Relaxed structures from a DFT study of these cases:
- a 2-atom Ir cluster on α-cristobalite SiO2(101) with 4.9 F per nm²
- a single Ir adatom on α-cristobalite SiO2(101) with 4.9 F per nm²
- a 3-atom Ir cluster on α-cristobalite SiO2(101) with 4.9 F per nm²
- a 4-atom Ir cluster on α-cristobalite SiO2(101) with 4.9 F per nm²
- a 5-atom Ir cluster on α-cristobalite SiO2(101) with 4.9 F per nm²
- a 6-atom Ir cluster on α-cristobalite SiO2(101) with 4.9 F per nm²

They can include metastable forms and reference structures, such as a clean host or a free molecule. Learned potentials proposed many of the starting structures, and made any amorphous part.

A slab (F8H8Ir6O56Si32, net moment 8 μB), relaxed in PBEsol with the first 40 atoms held:
110
Lattice="12.8567 0 0 -2.0524 12.6918 0 0 0 26.7" pbc="T T F"
H 7.08 2.814 2
H 3.353 5.987 2
H -0.375 9.16 2
H 8.755 12.333 2
H 1.73 0.184 2.474
H 10.859 3.357 2.474
H 7.132 6.53 2.474
H 3.405 9.703 2.474
O 5.86 1.102 3.332
O 2.133 4.275 3.332
O 11.262 7.448 3.332
O 7.535 10.621 3.332
Si 6.589 2.542 3.355
Si 2.862 5.715 3.355
Si -0.866 8.888 3.355
Si 8.264 12.061 3.355
Si 2.254 0.294 3.843
O 9.267 0.518 3.774
Si 11.383 3.467 3.843
O 5.539 3.691 3.774
Si 7.656 6.64 3.843
O 1.812 6.864 3.774
Si 3.929 9.813 3.843
O 10.941 10.037 3.774
O 0 2.816 3.898
O 9.129 5.989 3.898
O 5.402 9.162 3.898
O 1.675 12.335 3.898
Si 5.232 0.017 4.345
O 2.383 1.84 4.29
Si 1.505 3.19 4.345
O 11.512 5.013 4.29
Si 10.634 6.363 4.345
O 7.785 8.186 4.29
Si 6.907 9.536 4.345
O 4.058 11.359 4.29
O 7.806 2.578 4.414
O 4.078 5.75 4.414
O 0.351 8.923 4.414
O 9.48 12.096 4.414
Si 9.105 1.718 4.859
O 10.413 2.675 4.882
Si 5.379 4.891 4.857
O 6.686 5.849 4.882
Si 1.652 8.063 4.856
O 2.959 9.021 4.882
Si 10.781 11.235 4.868
O -0.767 12.191 4.883
O 5.264 0.648 5.842
O 1.543 3.837 5.835
O 10.681 6.979 5.844
O 6.924 10.164 5.844
O 1.439 7.468 6.347
O 8.892 1.137 6.355
O 5.173 4.308 6.354
O 10.597 10.658 6.382
Si 4.697 0.404 7.338
O 0.179 2.152 7.284
Si 0.955 3.576 7.323
Si 10.103 6.75 7.337
Si 6.355 9.929 7.341
O 1.884 11.664 7.348
O 9.301 5.344 7.375
O 5.598 8.498 7.38
O 3.653 1.58 7.724
O -0.078 4.758 7.722
O 9.091 7.974 7.667
O 5.327 11.112 7.736
Si 2.044 7.638 7.845
O 10.955 0.638 7.943
Si 9.49 1.32 7.857
Si 5.763 4.482 7.858
O 3.51 6.955 7.935
Si -1.655 10.869 7.884
O 7.227 3.797 7.96
O -0.199 10.178 8.005
O 2.219 9.2 8.237
Si 12.461 1.066 8.339
O 9.657 2.883 8.254
O 5.936 6.042 8.266
O -1.527 12.432 8.255
O 5.896 0.455 8.424
O 2.146 3.598 8.42
Si 8.736 4.202 8.372
O 11.295 6.793 8.43
Si 5.012 7.362 8.37
O 7.578 9.986 8.408
Si 1.335 10.541 8.372
Si 3.471 2.762 8.82
Si -0.246 5.935 8.826
Si 8.864 9.102 8.799
Si 5.157 12.297 8.833
O 8.498 0.573 8.888
O 4.755 3.738 8.878
O 1.049 6.898 8.879
O 10.183 10.079 8.919
F 12.524 1.716 9.774
F 1.504 11.082 9.85
F 8.787 4.743 9.854
F 5.043 7.904 9.852
F 8.645 8.405 10.193
F 3.278 2.149 10.258
F -0.447 5.319 10.259
F 4.949 11.681 10.266
Ir 10.928 10.321 11.118
Ir -0.401 12.132 11.915
Ir 9.109 11.456 12.102
Ir 12.742 0.523 12.912
Ir -0.854 10.172 13.236
Ir 10.22 11.293 14.249

A slab (F8H8Ir6O56Si32, net moment 6 μB), relaxed in rev-vdW-DF2 with the first 40 atoms held:
110
Lattice="12.8567 0 0 -2.0524 12.6918 0 0 0 26.7" pbc="T T F"
H 7.08 2.814 2
H 3.353 5.987 2
H -0.375 9.16 2
H 8.755 12.333 2
H 1.73 0.184 2.474
H 10.859 3.357 2.474
H 7.132 6.53 2.474
H 3.405 9.703 2.474
O 5.86 1.102 3.332
O 2.133 4.275 3.332
O 11.262 7.448 3.332
O 7.535 10.621 3.332
Si 6.589 2.542 3.355
Si 2.862 5.715 3.355
Si -0.866 8.888 3.355
Si 8.264 12.061 3.355
Si 2.254 0.294 3.843
O 9.267 0.518 3.774
Si 11.383 3.467 3.843
O 5.539 3.691 3.774
Si 7.656 6.64 3.843
O 1.812 6.864 3.774
Si 3.929 9.813 3.843
O 10.941 10.037 3.774
O 0 2.816 3.898
O 9.129 5.989 3.898
O 5.402 9.162 3.898
O 1.675 12.335 3.898
Si 5.232 0.017 4.345
O 2.383 1.84 4.29
Si 1.505 3.19 4.345
O 11.512 5.013 4.29
Si 10.634 6.363 4.345
O 7.785 8.186 4.29
Si 6.907 9.536 4.345
O 4.058 11.359 4.29
O 7.806 2.578 4.414
O 4.078 5.75 4.414
O 0.351 8.923 4.414
O 9.48 12.096 4.414
Si 9.104 1.715 4.866
O 10.415 2.674 4.891
Si 5.377 4.888 4.864
O 6.688 5.849 4.891
Si 1.65 8.06 4.863
O 2.961 9.02 4.892
Si 10.779 11.231 4.874
O -0.766 12.19 4.893
O 5.262 0.659 5.842
O 1.543 3.854 5.833
O 10.689 6.991 5.843
O 6.924 10.179 5.842
O 8.879 1.12 6.359
O 5.163 4.291 6.357
O 1.429 7.45 6.35
O 10.586 10.633 6.382
O 0.166 2.143 7.24
Si 4.675 0.403 7.333
Si 0.932 3.577 7.311
O 9.299 5.325 7.342
Si 10.086 6.745 7.326
Si 6.338 9.929 7.333
O 1.87 11.651 7.323
O 5.597 8.484 7.352
O 9.055 7.963 7.644
O 3.618 1.572 7.719
O -0.114 4.753 7.714
O 5.293 11.101 7.732
Si 2.04 7.617 7.85
O 10.95 0.606 7.941
Si 9.483 1.297 7.863
Si 5.759 4.461 7.864
O 3.509 6.93 7.935
Si -1.661 10.847 7.884
O 7.226 3.77 7.96
O -0.205 10.15 8.02
O 2.225 9.185 8.231
O -1.526 12.419 8.232
Si 12.461 1.057 8.31
O 9.663 2.864 8.253
O 5.943 6.027 8.263
O 5.868 0.452 8.433
O 2.116 3.596 8.424
Si 8.74 4.188 8.358
O 11.268 6.796 8.438
Si 5.016 7.349 8.356
O 7.561 9.991 8.409
Si 1.337 10.528 8.362
Si 3.442 2.754 8.824
Si -0.273 5.927 8.831
Si 8.837 9.082 8.792
Si 5.128 12.285 8.84
O 8.483 0.551 8.893
O 4.739 3.722 8.88
O 1.034 6.883 8.883
O 10.174 10.046 8.918
F 12.534 1.744 9.733
F 8.799 4.759 9.834
F 5.053 7.917 9.834
F 1.514 11.087 9.837
F 8.6 8.36 10.175
F 3.248 2.132 10.263
F -0.478 5.296 10.262
F 4.921 11.655 10.271
Ir 10.781 10.366 11.122
Ir -0.523 12.178 11.818
Ir 8.995 11.555 12.14
Ir 12.612 0.618 12.806
Ir -0.964 10.232 13.254
Ir 10.131 11.386 14.276
